Crystal record: Be2SnPbAs4 (I-4)

This crystal was modelled from BeSnSb2 (I-42d; itself a constructed crystal) by replacing 50% of the Sn by Pb in an ordered pattern, then replacing Sb by As.

Method
The geometry is from r2SCAN (VASP, 450 eV cutoff) under symmetry constraints. Single-point runs followed with the hybrid HSE06 (VASP). Values from PBEsol (VASP) and the machine-learned potential PET-OMAD-S follow a separate relaxation.

Computing times, on virtual CPUs of a shared Intel Xeon server
Method | k-points | One run
r2SCAN (VASP) | 8×8×8 | 4.3 min on 2 CPUs
PBEsol (VASP) | 8×8×8 | 2.9 min on 1 CPU
HSE06 (VASP) | 8×8×8 | 54 min on 16 CPUs
PET-OMAD-S | n/a | under 1 s on 1 CPU
One run is the wall time to compute the 8-atom cell from scratch, at fixed geometry with those k-points, plus any analysis of its bands, orbitals and charges, which differs between methods. HSE06 (VASP) takes its exact exchange from every second k-point along each axis.

Spin-orbit coupling is left out of the properties listed below, though the crystal holds Pb. The density of states is a broadened average over interpolated bands, and can be 20% or more from the value at the Fermi level itself.

Structure
data_Be2SnPbAs4
_symmetry_space_group_name_H-M 'I-4'
_symmetry_Int_Tables_number 82
_cell_length_a 5.657
_cell_length_b 5.657
_cell_length_c 11.408
_cell_angle_alpha 90
_cell_angle_beta 90
_cell_angle_gamma 90
loop_
_atom_site_label
_atom_site_fract_x
_atom_site_fract_y
_atom_site_fract_z
Be1 0 0.5 0.25
Be2 0 0 0
Pb1 0.5 0 0.25
Sn1 0 0 0.5
As1 0.2427 0.3095 0.3777

Properties
Property | Method and value
Band gap (eV) | r2SCAN gives 0.20, HSE06 gives 0.55, PBEsol gives 0.00
Formation energy (eV/atom) | r2SCAN gives −0.185, PBEsol gives −0.075, PET-OMAD-S gives −0.077
Volume per atom (Å³) | r2SCAN gives 22.82, PBEsol gives 22.47, PET-OMAD-S gives 22.39
Bulk modulus (GPa) | PET-OMAD-S gives 61
Density of states at E_F (states/eV per atom) | PBEsol gives 0.03

Stability
At 0 K, PET-OMAD-S finds no imaginary vibration in a supercell of 64 atoms.